Relaxed point defects in SiC (R3m)

Each is one defect in a periodic cell, named by the atoms that it adds and removes. Nearby atoms may have rearranged, and its site needn't be the most stable one. Unless it was free, the lattice is the bulk crystal's, which may come from another functional.

B in place of one C atom (BC151Si152, charge -1), relaxed in r2SCAN:
304
Lattice="-10.7767 -7.9996 0 1.5395 -13.3327 0 -3.0791 -1.7777 20.1373" pbc="T T T"
C -7.697 -18.664 1.863
C -9.241 -15.997 1.864
C -6.166 -15.994 1.873
C -3.078 -15.998 1.868
C -7.701 -13.332 1.865
C -4.619 -13.335 1.863
C -1.538 -13.334 1.863
C -9.234 -10.664 1.865
C -6.157 -10.67 1.865
C -3.079 -10.672 1.865
C 0 -10.667 1.862
C -10.772 -7.997 1.864
C -7.695 -7.999 1.863
C -4.619 -8.01 1.874
C -1.542 -8.001 1.863
C -6.159 -5.333 1.868
C -3.078 -5.334 1.867
C -0.002 -5.332 1.863
C -1.531 -2.662 1.874
Si -9.238 -17.776 2.492
Si -6.158 -17.775 2.495
Si -7.703 -15.109 2.499
Si -4.619 -15.113 2.495
Si -1.538 -15.113 2.495
Si -9.24 -12.442 2.494
Si -6.159 -12.447 2.495
Si -3.079 -12.449 2.494
Si 0.001 -12.445 2.493
Si -10.773 -9.775 2.499
Si -7.695 -9.777 2.495
Si -4.618 -9.783 2.499
Si -1.541 -9.779 2.493
Si -9.234 -7.108 2.494
Si -6.156 -7.111 2.495
Si -3.082 -7.112 2.495
Si -0.004 -7.11 2.494
Si -4.619 -4.445 2.493
Si -1.541 -4.443 2.495
C -9.239 -17.777 4.387
C -6.16 -17.777 4.39
C -7.702 -15.11 4.393
C -4.62 -15.111 4.391
C -1.539 -15.11 4.39
C -9.239 -12.444 4.39
C -6.159 -12.447 4.39
C -3.079 -12.447 4.39
C 0 -12.444 4.388
C -10.774 -9.776 4.393
C -7.697 -9.778 4.389
C -4.619 -9.782 4.393
C -1.541 -9.779 4.388
C -9.236 -7.11 4.389
C -6.158 -7.112 4.391
C -3.08 -7.113 4.39
C -0.004 -7.111 4.389
C -4.619 -4.445 4.389
C -1.54 -4.444 4.39
Si -7.699 -18.665 5.013
Si -9.241 -15.999 5.014
Si -6.16 -15.999 5.014
Si -3.079 -16 5.013
Si -10.778 -13.333 5.014
Si -7.7 -13.333 5.016
Si -4.619 -13.335 5.015
Si -1.538 -13.334 5.015
Si -9.236 -10.666 5.015
Si -6.159 -10.669 5.015
Si -3.079 -10.669 5.016
Si -0.001 -10.667 5.013
Si -10.775 -7.998 5.015
Si -7.697 -8 5.014
Si -4.619 -8.002 5.014
Si -1.542 -8.001 5.014
Si -6.159 -5.333 5.013
Si -3.08 -5.333 5.013
Si -1.538 -2.666 5.014
C -7.698 -18.666 6.9
C -9.239 -15.999 6.901
C -6.159 -16 6.901
C -3.078 -15.999 6.901
C -10.778 -13.333 6.902
C -7.698 -13.335 6.903
C -4.619 -13.334 6.903
C -1.539 -13.333 6.903
C -9.238 -10.667 6.902
C -6.158 -10.668 6.903
C -3.079 -10.667 6.903
C -0.002 -10.666 6.901
C -10.777 -7.999 6.902
C -7.698 -8 6.901
C -4.619 -8 6.901
C -1.542 -8 6.901
C -6.158 -5.333 6.9
C -3.079 -5.333 6.9
C -1.539 -2.666 6.901
Si -9.238 -19.554 7.528
Si -10.779 -16.888 7.528
Si -7.698 -16.888 7.528
Si -4.618 -16.888 7.528
Si -9.238 -14.222 7.53
Si -6.158 -14.223 7.53
Si -3.078 -14.222 7.531
Si 0.001 -14.221 7.53
Si -10.777 -11.555 7.53
Si -7.698 -11.557 7.529
Si -4.619 -11.556 7.531
Si -1.54 -11.555 7.531
Si -9.237 -8.889 7.529
Si -6.158 -8.889 7.528
Si -3.08 -8.889 7.53
Si -7.697 -6.221 7.528
Si -4.618 -6.221 7.528
Si -1.541 -6.222 7.53
Si -3.078 -3.555 7.528
C -9.238 -19.553 9.414
C -10.779 -16.886 9.413
C -7.698 -16.887 9.413
C -4.617 -16.888 9.414
C -9.237 -14.222 9.417
C -6.157 -14.222 9.417
C -3.079 -14.222 9.417
C 0.001 -14.221 9.417
C -10.776 -11.555 9.417
C -7.697 -11.559 9.414
C -4.618 -11.555 9.418
C -1.539 -11.555 9.418
C -9.237 -8.889 9.414
C -6.158 -8.89 9.414
C -3.08 -8.888 9.417
C -7.697 -6.222 9.413
C -4.617 -6.221 9.413
C -1.54 -6.222 9.417
C -3.076 -3.554 9.413
Si -10.775 -20.442 10.046
Si -9.239 -17.774 10.04
Si -6.157 -17.776 10.041
Si -10.777 -15.11 10.045
Si -7.697 -15.111 10.046
Si -4.617 -15.112 10.046
Si -1.538 -15.11 10.045
Si -9.237 -12.445 10.045
Si -6.157 -12.445 10.045
Si -3.078 -12.444 10.046
Si -10.775 -9.776 10.046
Si -7.697 -9.781 10.04
Si -4.619 -9.776 10.046
Si -1.54 -9.776 10.045
Si -9.237 -7.11 10.042
Si -6.157 -7.11 10.041
Si -3.079 -7.11 10.046
Si -4.614 -4.442 10.041
Si -1.538 -4.444 10.045
C -10.775 -20.442 11.932
C -9.242 -17.773 11.92
C -6.156 -17.776 11.923
C -10.776 -15.11 11.931
C -7.695 -15.11 11.932
C -4.617 -15.111 11.932
C -1.537 -15.109 11.931
C -9.236 -12.444 11.931
C -6.156 -12.445 11.931
C -3.078 -12.443 11.932
C -10.776 -9.776 11.932
C -7.697 -9.784 11.92
C -4.618 -9.776 11.932
C -1.54 -9.777 11.931
C -9.237 -7.11 11.923
C -6.156 -7.111 11.923
C -3.079 -7.111 11.932
C -4.611 -4.441 11.921
C -1.538 -4.444 11.931
Si -7.701 -18.662 12.549
Si -7.696 -8.005 12.549
Si -6.151 -5.33 12.549
Si -10.775 -18.663 12.559
Si -9.236 -15.999 12.559
Si -6.156 -16.003 12.562
Si -3.076 -16 12.559
Si -10.775 -13.332 12.559
Si -7.696 -13.333 12.56
Si -4.617 -13.334 12.56
Si -1.536 -13.331 12.56
Si -12.314 -10.665 12.559
Si -9.235 -10.666 12.559
Si -6.158 -10.666 12.559
Si -3.079 -10.665 12.56
Si -10.772 -7.997 12.562
Si -4.621 -7.997 12.562
Si -1.539 -7.998 12.559
Si -3.078 -5.332 12.559
C -10.779 -18.663 14.443
C -7.71 -18.657 14.414
C -9.238 -15.997 14.444
C -6.155 -16.002 14.447
C -3.074 -15.997 14.443
C -10.775 -13.332 14.444
C -7.695 -13.334 14.445
C -4.616 -13.334 14.445
C -1.536 -13.33 14.445
C -12.314 -10.664 14.445
C -9.236 -10.669 14.443
C -6.157 -10.669 14.443
C -3.08 -10.665 14.445
C -10.773 -7.997 14.447
C -7.697 -8.015 14.414
C -4.62 -7.998 14.447
C -1.54 -7.999 14.445
C -6.143 -5.325 14.414
C -3.075 -5.331 14.443
Si -9.231 -19.547 15.081
Si -10.776 -16.886 15.078
Si -7.698 -16.894 15.081
Si -4.613 -16.895 15.081
Si -12.314 -14.22 15.077
Si -9.236 -14.221 15.078
Si -6.155 -14.226 15.079
Si -3.074 -14.221 15.079
Si -10.775 -11.555 15.078
Si -7.696 -11.555 15.078
Si -4.619 -11.556 15.079
Si -1.539 -11.551 15.079
Si -12.311 -8.885 15.079
Si -9.229 -8.887 15.081
Si -6.165 -8.887 15.081
Si -3.082 -8.886 15.079
Si -7.696 -6.221 15.055
Si -4.621 -6.216 15.081
Si -3.076 -3.554 15.078
C -9.265 -19.547 16.972
C -10.78 -16.884 16.971
C -7.714 -16.864 16.972
C -4.596 -16.865 16.972
C -12.307 -14.222 16.97
C -9.238 -14.214 16.971
C -6.154 -14.222 16.971
C -3.069 -14.215 16.971
C -10.779 -11.56 16.971
C -7.697 -11.56 16.971
C -4.616 -11.564 16.971
C -1.547 -11.55 16.972
C -12.314 -8.886 16.971
C -9.247 -8.916 16.972
C -6.148 -8.917 16.972
C -3.08 -8.889 16.971
B -7.695 -6.221 16.973
C -4.587 -6.217 16.972
C -3.072 -3.553 16.971
Si -10.784 -18.663 17.595
Si -7.712 -18.656 17.609
Si -12.318 -15.999 17.594
Si -9.239 -15.992 17.595
Si -6.155 -16.007 17.589
Si -3.072 -15.992 17.595
Si -10.775 -13.333 17.594
Si -7.694 -13.335 17.595
Si -4.614 -13.337 17.595
Si -1.535 -13.327 17.595
Si -12.313 -10.663 17.594
Si -9.24 -10.673 17.595
Si -6.154 -10.674 17.595
Si -3.083 -10.666 17.595
Si -10.769 -7.993 17.589
Si -7.698 -8.017 17.609
Si -4.626 -7.996 17.59
Si -6.14 -5.324 17.609
Si -3.07 -5.333 17.595
C -12.312 -21.328 19.485
C -10.782 -18.66 19.487
C -7.715 -18.654 19.513
C -12.319 -15.997 19.485
C -9.241 -15.995 19.487
C -6.156 -16.002 19.483
C -3.071 -15.996 19.487
C -10.776 -13.332 19.485
C -7.696 -13.337 19.486
C -4.616 -13.337 19.486
C -12.312 -10.663 19.485
C -9.237 -10.672 19.487
C -6.159 -10.674 19.487
C -3.083 -10.665 19.486
C -10.773 -7.996 19.483
C -7.697 -8.021 19.513
C -4.621 -7.999 19.483
C -6.138 -5.323 19.514
C -3.072 -5.33 19.487
Si -10.772 -20.439 20.108
Si -12.32 -17.776 20.11
Si -9.242 -17.773 20.121
Si -6.157 -17.783 20.11
Si -10.779 -15.11 20.111
Si -7.696 -15.116 20.109
Si -4.617 -15.116 20.109
Si -12.314 -12.441 20.111
Si -9.236 -12.447 20.112
Si -6.157 -12.449 20.111
Si -3.079 -12.444 20.109
Si -10.772 -9.773 20.109
Si -7.697 -9.783 20.121
Si -4.624 -9.776 20.109
Si -9.232 -7.107 20.11
Si -6.163 -7.109 20.11
Si -3.084 -7.109 20.109
Si -4.613 -4.442 20.121
Si -3.075 -1.775 20.111

B in place of one C atom (BC151Si152, charge +1), relaxed in r2SCAN:
304
Lattice="-10.7767 -7.9996 0 1.5395 -13.3327 0 -3.0791 -1.7777 20.1373" pbc="T T T"
Si -3.081 -15.984 -0.001
Si -1.524 -2.655 -0.001
C -7.693 -18.663 1.861
C -9.234 -15.996 1.862
C -6.159 -15.993 1.874
C -3.075 -15.995 1.876
C -7.695 -13.33 1.864
C -4.614 -13.331 1.865
C -1.534 -13.331 1.866
C -9.235 -10.665 1.862
C -6.156 -10.666 1.862
C -3.075 -10.667 1.864
C 0.004 -10.663 1.862
C -10.773 -7.997 1.862
C -7.695 -7.998 1.861
C -4.615 -8.007 1.873
C -1.537 -7.998 1.863
C -6.154 -5.331 1.867
C -3.075 -5.333 1.873
C 0.002 -5.331 1.864
C -1.534 -2.663 1.874
Si -9.234 -17.774 2.496
Si -6.156 -17.774 2.499
Si -7.698 -15.106 2.502
Si -4.617 -15.106 2.504
Si -1.536 -15.106 2.505
Si -9.234 -12.443 2.497
Si -6.155 -12.443 2.497
Si -3.075 -12.442 2.499
Si 0.004 -12.439 2.498
Si -10.769 -9.772 2.501
Si -7.693 -9.776 2.496
Si -4.615 -9.782 2.502
Si -1.536 -9.776 2.496
Si -9.233 -7.107 2.496
Si -6.155 -7.11 2.499
Si -3.077 -7.113 2.502
Si 0.002 -7.11 2.497
Si -4.617 -4.443 2.503
Si -1.535 -4.444 2.504
C -9.236 -17.776 4.385
C -6.157 -17.776 4.389
C -7.697 -15.109 4.389
C -4.617 -15.109 4.391
C -1.536 -15.108 4.393
C -9.235 -12.443 4.386
C -6.156 -12.444 4.387
C -3.077 -12.444 4.389
C 0.002 -12.442 4.387
C -10.774 -9.776 4.389
C -7.696 -9.777 4.386
C -4.618 -9.779 4.389
C -1.539 -9.776 4.386
C -9.235 -7.11 4.386
C -6.157 -7.111 4.388
C -3.078 -7.111 4.389
C 0.001 -7.109 4.386
C -4.617 -4.443 4.391
C -1.537 -4.442 4.391
Si -7.697 -18.665 5.012
Si -9.237 -15.998 5.012
Si -6.157 -15.998 5.015
Si -3.077 -15.997 5.015
Si -10.775 -13.332 5.015
Si -7.696 -13.332 5.014
Si -4.617 -13.332 5.015
Si -1.537 -13.33 5.016
Si -9.235 -10.667 5.014
Si -6.157 -10.667 5.014
Si -3.077 -10.666 5.014
Si 0.001 -10.664 5.012
Si -10.775 -7.998 5.013
Si -7.697 -8 5.013
Si -4.618 -8.001 5.014
Si -1.538 -7.999 5.013
Si -6.157 -5.333 5.014
Si -3.077 -5.333 5.015
Si -1.536 -2.665 5.017
C -7.697 -18.666 6.897
C -9.237 -15.999 6.897
C -6.157 -16 6.899
C -3.077 -15.997 6.9
C -10.776 -13.333 6.899
C -7.696 -13.335 6.898
C -4.617 -13.332 6.9
C -1.538 -13.33 6.901
C -9.236 -10.667 6.898
C -6.157 -10.667 6.898
C -3.079 -10.665 6.899
C -0.001 -10.665 6.897
C -10.775 -7.999 6.898
C -7.697 -7.999 6.898
C -4.619 -7.999 6.899
C -1.54 -7.998 6.898
C -6.157 -5.332 6.898
C -3.077 -5.332 6.899
C -1.537 -2.665 6.902
Si -9.238 -19.553 7.523
Si -10.778 -16.886 7.523
Si -7.698 -16.888 7.523
Si -4.616 -16.887 7.524
Si -9.236 -14.223 7.525
Si -6.156 -14.222 7.526
Si -3.078 -14.22 7.527
Si 0.002 -14.219 7.526
Si -10.775 -11.555 7.527
Si -7.696 -11.558 7.524
Si -4.618 -11.555 7.527
Si -1.54 -11.553 7.526
Si -9.236 -8.889 7.523
Si -6.158 -8.889 7.523
Si -3.079 -8.887 7.526
Si -7.697 -6.221 7.523
Si -4.617 -6.221 7.523
Si -1.539 -6.221 7.526
Si -3.077 -3.554 7.525
C -9.238 -19.553 9.409
C -10.78 -16.885 9.409
C -7.698 -16.888 9.409
C -4.616 -16.887 9.41
C -9.237 -14.223 9.413
C -6.157 -14.224 9.413
C -3.077 -14.22 9.415
C 0.002 -14.22 9.414
C -10.775 -11.555 9.414
C -7.697 -11.56 9.41
C -4.619 -11.555 9.414
C -1.54 -11.553 9.414
C -9.237 -8.89 9.41
C -6.158 -8.89 9.41
C -3.081 -8.886 9.414
C -7.697 -6.221 9.41
C -4.617 -6.22 9.41
C -1.54 -6.22 9.414
C -3.075 -3.552 9.412
Si -10.776 -20.441 10.038
Si -9.241 -17.773 10.031
Si -6.157 -17.775 10.031
Si -10.777 -15.109 10.038
Si -7.697 -15.111 10.038
Si -4.616 -15.11 10.039
Si -1.537 -15.108 10.04
Si -9.236 -12.446 10.039
Si -6.157 -12.446 10.038
Si -3.078 -12.442 10.041
Si -10.775 -9.777 10.039
Si -7.697 -9.783 10.031
Si -4.619 -9.777 10.038
Si -1.541 -9.775 10.038
Si -9.238 -7.111 10.032
Si -6.156 -7.111 10.031
Si -3.079 -7.109 10.038
Si -4.615 -4.442 10.032
Si -1.538 -4.443 10.04
C -10.776 -20.441 11.928
C -9.244 -17.771 11.915
C -6.157 -17.775 11.917
C -10.778 -15.109 11.928
C -7.697 -15.111 11.928
C -4.617 -15.111 11.929
C -1.537 -15.108 11.93
C -9.236 -12.446 11.928
C -6.157 -12.447 11.928
C -3.078 -12.443 11.93
C -10.775 -9.776 11.929
C -7.696 -9.787 11.915
C -4.619 -9.777 11.929
C -1.541 -9.775 11.929
C -9.236 -7.11 11.918
C -6.156 -7.111 11.918
C -3.08 -7.11 11.929
C -4.612 -4.44 11.919
C -1.539 -4.442 11.93
Si -7.704 -18.659 12.53
Si -10.774 -7.997 12.549
Si -7.696 -8.011 12.531
Si -6.155 -5.331 12.533
Si -10.777 -18.662 12.55
Si -9.238 -15.997 12.55
Si -6.157 -16 12.551
Si -3.077 -15.998 12.552
Si -10.777 -13.332 12.553
Si -7.696 -13.334 12.554
Si -4.617 -13.334 12.553
Si -1.538 -13.33 12.554
Si -12.314 -10.664 12.554
Si -9.235 -10.668 12.551
Si -6.157 -10.67 12.551
Si -3.079 -10.665 12.554
Si -4.62 -7.999 12.551
Si -1.539 -7.998 12.553
Si -3.079 -5.332 12.551
C -10.777 -18.662 14.443
C -7.714 -18.65 14.402
C -9.24 -15.994 14.441
C -6.158 -15.999 14.444
C -3.08 -15.999 14.445
C -10.779 -13.33 14.444
C -7.696 -13.332 14.444
C -4.617 -13.334 14.444
C -1.536 -13.332 14.445
C -12.317 -10.664 14.445
C -9.235 -10.668 14.442
C -6.155 -10.672 14.441
C -3.077 -10.664 14.445
C -10.771 -7.996 14.441
C -7.694 -8.023 14.401
C -4.62 -8 14.444
C -1.541 -7.997 14.444
C -6.146 -5.324 14.413
C -3.083 -5.333 14.445
Si -7.716 -6.236 15.01
Si -9.231 -19.549 15.065
Si -10.776 -16.884 15.073
Si -7.702 -16.885 15.07
Si -4.624 -16.894 15.072
Si -12.319 -14.221 15.073
Si -9.238 -14.218 15.074
Si -6.157 -14.221 15.076
Si -3.078 -14.221 15.074
Si -10.776 -11.553 15.073
Si -7.695 -11.556 15.075
Si -4.614 -11.558 15.074
Si -1.536 -11.554 15.073
Si -12.311 -8.884 15.074
Si -9.231 -8.888 15.067
Si -6.161 -8.896 15.071
Si -3.079 -8.888 15.075
Si -4.63 -6.225 15.071
Si -3.081 -3.556 15.073
B -7.724 -6.246 16.939
C -9.226 -19.544 16.963
C -10.772 -16.878 16.97
C -4.621 -16.88 16.969
C -7.713 -16.841 16.968
C -12.321 -14.217 16.969
C -9.242 -14.204 16.97
C -6.153 -14.212 16.971
C -3.071 -14.219 16.969
C -7.69 -11.556 16.97
C -4.601 -11.564 16.97
C -1.528 -11.554 16.969
C -10.777 -11.548 16.968
C -12.302 -8.88 16.969
C -9.231 -8.895 16.963
C -6.129 -8.927 16.969
C -3.07 -8.887 16.97
C -4.626 -6.225 16.969
C -3.078 -3.55 16.969
Si -10.769 -18.647 17.604
Si -7.706 -18.584 17.64
Si -12.313 -15.995 17.601
Si -9.244 -15.971 17.602
Si -6.16 -15.978 17.605
Si -3.061 -15.985 17.607
Si -10.773 -13.321 17.602
Si -7.694 -13.327 17.601
Si -4.609 -13.33 17.6
Si -1.523 -13.326 17.601
Si -12.303 -10.654 17.601
Si -9.222 -10.67 17.602
Si -6.139 -10.685 17.601
Si -3.07 -10.663 17.6
Si -10.75 -7.985 17.601
Si -7.643 -8.047 17.637
Si -4.609 -8.008 17.604
Si -3.068 -5.319 17.608
Si -6.107 -5.288 17.664
C -12.309 -21.329 19.485
C -10.77 -18.66 19.486
C -7.705 -18.647 19.517
C -12.312 -15.995 19.485
C -9.236 -15.99 19.488
C -6.153 -15.994 19.489
C -3.076 -15.997 19.487
C -10.776 -13.327 19.485
C -7.692 -13.33 19.486
C -4.61 -13.332 19.485
C -12.313 -10.662 19.484
C -9.232 -10.666 19.485
C -6.15 -10.672 19.488
C -3.072 -10.664 19.484
C -10.767 -7.994 19.484
C -7.688 -8.019 19.517
C -4.614 -7.999 19.487
C -6.151 -5.328 19.521
C -3.079 -5.331 19.487
Si -12.308 -23.102 20.118
Si -10.768 -20.438 20.115
Si -12.313 -17.772 20.117
Si -9.243 -17.761 20.133
Si -10.775 -15.105 20.119
Si -7.696 -15.104 20.119
Si -4.614 -15.103 20.121
Si -12.31 -12.437 20.118
Si -9.231 -12.443 20.117
Si -6.15 -12.445 20.118
Si -3.073 -12.44 20.116
Si -10.768 -9.772 20.115
Si -7.688 -9.79 20.132
Si -4.613 -9.779 20.117
Si -9.228 -7.106 20.12
Si -6.15 -7.118 20.132
Si -3.074 -7.111 20.119

B in place of one C atom (BC151Si152, atomic moments summing to 0.6 μB), loosely relaxed in r2SCAN:
304
Lattice="-10.7767 -7.9996 0 1.5395 -13.3327 0 -3.0791 -1.7777 20.1373" pbc="T T T"
C -7.697 -18.665 1.86
C -9.239 -16 1.863
C -6.164 -15.995 1.872
C -3.08 -15.997 1.872
C -7.701 -13.332 1.864
C -4.621 -13.332 1.864
C -1.541 -13.334 1.862
C -9.238 -10.664 1.863
C -6.158 -10.666 1.864
C -3.079 -10.669 1.863
C 0 -10.667 1.861
C -10.777 -7.999 1.862
C -7.697 -7.998 1.86
C -4.617 -8.005 1.871
C -1.539 -8.001 1.863
C -6.156 -5.331 1.862
C -3.077 -5.335 1.871
C 0 -5.333 1.862
C -1.536 -2.664 1.873
Si -9.238 -17.778 2.494
Si -6.158 -17.776 2.495
Si -7.701 -15.11 2.498
Si -4.622 -15.109 2.501
Si -1.54 -15.109 2.5
Si -9.239 -12.443 2.496
Si -6.161 -12.444 2.496
Si -3.08 -12.445 2.496
Si -0.001 -12.445 2.494
Si -10.775 -9.775 2.499
Si -7.697 -9.776 2.494
Si -4.619 -9.78 2.499
Si -1.54 -9.78 2.495
Si -9.237 -7.11 2.493
Si -6.157 -7.11 2.494
Si -3.078 -7.114 2.5
Si -0.001 -7.112 2.495
Si -4.618 -4.444 2.499
Si -1.538 -4.445 2.5
C -9.238 -17.777 4.386
C -6.159 -17.777 4.387
C -7.701 -15.11 4.388
C -4.62 -15.11 4.391
C -1.541 -15.11 4.39
C -9.239 -12.443 4.387
C -6.16 -12.444 4.388
C -3.08 -12.445 4.388
C -0.001 -12.445 4.386
C -10.776 -9.776 4.389
C -7.698 -9.777 4.387
C -4.619 -9.78 4.389
C -1.54 -9.778 4.388
C -9.238 -7.111 4.385
C -6.158 -7.11 4.387
C -3.079 -7.112 4.39
C -0.001 -7.111 4.388
C -4.619 -4.444 4.39
C -1.54 -4.445 4.39
Si -7.699 -18.666 5.012
Si -9.239 -16 5.014
Si -6.161 -15.999 5.013
Si -3.082 -15.999 5.016
Si -10.778 -13.333 5.014
Si -7.701 -13.333 5.014
Si -4.621 -13.332 5.015
Si -1.542 -13.333 5.014
Si -9.238 -10.665 5.013
Si -6.159 -10.666 5.014
Si -3.081 -10.667 5.014
Si -0.001 -10.667 5.013
Si -10.778 -7.999 5.012
Si -7.699 -7.999 5.012
Si -4.62 -8 5.013
Si -1.541 -8 5.014
Si -6.16 -5.333 5.014
Si -3.08 -5.333 5.015
Si -1.541 -2.666 5.014
C -7.7 -18.666 6.898
C -9.24 -15.999 6.899
C -6.161 -15.998 6.899
C -3.081 -15.999 6.902
C -10.778 -13.333 6.9
C -7.7 -13.332 6.899
C -4.62 -13.332 6.901
C -1.541 -13.333 6.9
C -9.238 -10.666 6.899
C -6.16 -10.667 6.899
C -3.079 -10.667 6.9
C -0.001 -10.666 6.899
C -10.778 -8 6.898
C -7.699 -8 6.897
C -4.619 -8 6.898
C -1.541 -8 6.899
C -6.159 -5.333 6.899
C -3.08 -5.333 6.901
C -1.541 -2.666 6.899
Si -9.239 -19.555 7.526
Si -10.78 -16.888 7.526
Si -7.7 -16.888 7.526
Si -4.622 -16.888 7.527
Si -9.239 -14.222 7.527
Si -6.161 -14.221 7.527
Si -3.081 -14.221 7.528
Si -0.001 -14.221 7.527
Si -10.778 -11.554 7.527
Si -7.699 -11.556 7.527
Si -4.62 -11.554 7.527
Si -1.541 -11.555 7.528
Si -9.239 -8.888 7.526
Si -6.159 -8.889 7.526
Si -3.08 -8.888 7.527
Si -7.7 -6.222 7.524
Si -4.62 -6.223 7.526
Si -1.541 -6.222 7.526
Si -3.08 -3.555 7.527
C -9.239 -19.554 9.411
C -10.779 -16.887 9.411
C -7.7 -16.887 9.411
C -4.619 -16.887 9.412
C -9.238 -14.222 9.414
C -6.159 -14.222 9.414
C -3.079 -14.221 9.415
C 0 -14.222 9.414
C -10.776 -11.555 9.414
C -7.698 -11.557 9.411
C -4.619 -11.555 9.415
C -1.54 -11.555 9.415
C -9.237 -8.889 9.411
C -6.158 -8.89 9.411
C -3.08 -8.888 9.414
C -7.698 -6.222 9.409
C -4.619 -6.222 9.412
C -1.54 -6.221 9.414
C -3.079 -3.555 9.413
Si -10.777 -20.443 10.041
Si -9.241 -17.775 10.036
Si -6.16 -17.776 10.037
Si -10.778 -15.11 10.04
Si -7.698 -15.11 10.041
Si -4.619 -15.11 10.041
Si -1.539 -15.11 10.041
Si -9.236 -12.444 10.04
Si -6.158 -12.444 10.041
Si -3.079 -12.443 10.042
Si -10.776 -9.777 10.04
Si -7.697 -9.78 10.036
Si -4.619 -9.777 10.041
Si -1.54 -9.776 10.04
Si -9.237 -7.11 10.037
Si -6.159 -7.111 10.037
Si -3.08 -7.11 10.04
Si -4.618 -4.443 10.037
Si -1.54 -4.443 10.04
C -10.776 -20.443 11.929
C -9.244 -17.772 11.917
C -6.159 -17.774 11.921
C -10.779 -15.109 11.928
C -7.698 -15.112 11.929
C -4.617 -15.11 11.929
C -1.537 -15.11 11.93
C -9.236 -12.447 11.928
C -6.157 -12.448 11.928
C -3.077 -12.443 11.93
C -10.775 -9.778 11.929
C -7.696 -9.786 11.917
C -4.618 -9.778 11.929
C -1.542 -9.775 11.928
C -9.238 -7.112 11.921
C -6.156 -7.113 11.921
C -3.079 -7.109 11.929
C -4.615 -4.441 11.921
C -1.539 -4.443 11.929
Si -7.706 -18.66 12.538
Si -7.696 -8.01 12.538
Si -6.156 -5.331 12.54
Si -10.778 -18.663 12.552
Si -9.24 -15.998 12.553
Si -6.157 -16 12.555
Si -3.078 -15.999 12.554
Si -10.777 -13.332 12.555
Si -7.696 -13.335 12.556
Si -4.616 -13.333 12.556
Si -1.538 -13.332 12.556
Si -12.314 -10.665 12.556
Si -9.234 -10.668 12.552
Si -6.157 -10.67 12.553
Si -3.079 -10.665 12.556
Si -10.775 -7.999 12.554
Si -4.619 -7.999 12.554
Si -1.541 -7.997 12.555
Si -3.079 -5.331 12.553
C -10.778 -18.662 14.441
C -7.715 -18.653 14.404
C -9.241 -15.997 14.441
C -6.157 -16.001 14.445
C -3.078 -16.001 14.444
C -10.778 -13.332 14.443
C -7.696 -13.336 14.444
C -4.614 -13.334 14.444
C -1.536 -13.332 14.445
C -12.314 -10.664 14.445
C -9.235 -10.67 14.441
C -6.156 -10.671 14.441
C -3.079 -10.665 14.445
C -10.772 -7.998 14.444
C -7.695 -8.022 14.404
C -4.62 -7.998 14.445
C -1.541 -7.996 14.444
C -6.149 -5.327 14.415
C -3.081 -5.33 14.444
Si -7.715 -6.232 15.016
Si -9.232 -19.547 15.069
Si -10.778 -16.885 15.074
Si -7.702 -16.888 15.073
Si -4.62 -16.897 15.073
Si -12.319 -14.219 15.074
Si -9.239 -14.22 15.075
Si -6.155 -14.223 15.075
Si -3.076 -14.223 15.075
Si -10.775 -11.553 15.074
Si -7.695 -11.558 15.074
Si -4.617 -11.557 15.075
Si -1.537 -11.553 15.073
Si -12.311 -8.885 15.075
Si -9.228 -8.887 15.069
Si -6.161 -8.892 15.072
Si -3.081 -8.886 15.075
Si -4.627 -6.219 15.072
Si -3.078 -3.553 15.076
B -7.722 -6.235 16.946
C -9.242 -19.544 16.966
C -10.778 -16.88 16.97
C -4.617 -16.882 16.971
C -7.719 -16.841 16.969
C -12.317 -14.219 16.97
C -9.245 -14.207 16.97
C -6.155 -14.216 16.969
C -3.073 -14.223 16.97
C -10.776 -11.55 16.969
C -7.691 -11.557 16.969
C -4.609 -11.567 16.97
C -1.537 -11.553 16.969
C -12.307 -8.881 16.97
C -9.23 -8.896 16.964
C -6.13 -8.928 16.968
C -3.074 -8.889 16.97
C -4.613 -6.224 16.972
C -3.075 -3.554 16.972
Si -10.775 -18.656 17.597
Si -7.717 -18.6 17.624
Si -12.316 -15.999 17.596
Si -9.246 -15.978 17.596
Si -6.163 -15.99 17.596
Si -3.067 -15.994 17.602
Si -10.775 -13.325 17.597
Si -7.698 -13.331 17.594
Si -4.612 -13.335 17.596
Si -1.53 -13.328 17.595
Si -12.308 -10.657 17.596
Si -9.227 -10.67 17.598
Si -6.143 -10.684 17.596
Si -3.076 -10.668 17.595
Si -10.756 -7.988 17.594
Si -7.65 -8.048 17.625
Si -4.613 -8.008 17.597
Si -3.07 -5.328 17.602
Si -6.116 -5.308 17.652
C -12.314 -21.331 19.483
C -10.776 -18.663 19.486
C -7.71 -18.647 19.513
C -12.316 -15.998 19.484
C -9.241 -15.993 19.487
C -6.159 -15.997 19.485
C -3.076 -15.999 19.488
C -10.777 -13.33 19.484
C -7.697 -13.332 19.483
C -4.617 -13.334 19.484
C -12.314 -10.663 19.483
C -9.233 -10.667 19.485
C -6.153 -10.672 19.486
C -3.077 -10.667 19.483
C -10.77 -7.995 19.482
C -7.686 -8.018 19.511
C -4.616 -8.001 19.485
C -6.146 -5.327 19.521
C -3.077 -5.331 19.488
Si -10.772 -20.442 20.11
Si -12.316 -17.776 20.113
Si -9.243 -17.769 20.126
Si -6.16 -17.771 20.125
Si -10.778 -15.108 20.115
Si -7.699 -15.108 20.114
Si -4.619 -15.11 20.113
Si -12.312 -12.44 20.115
Si -9.236 -12.444 20.114
Si -6.157 -12.447 20.114
Si -3.077 -12.445 20.112
Si -10.772 -9.773 20.11
Si -7.692 -9.787 20.126
Si -4.616 -9.78 20.114
Si -9.229 -7.106 20.108
Si -6.152 -7.115 20.125
Si -3.078 -7.111 20.113
Si -4.607 -4.438 20.131
Si -3.074 -1.775 20.114
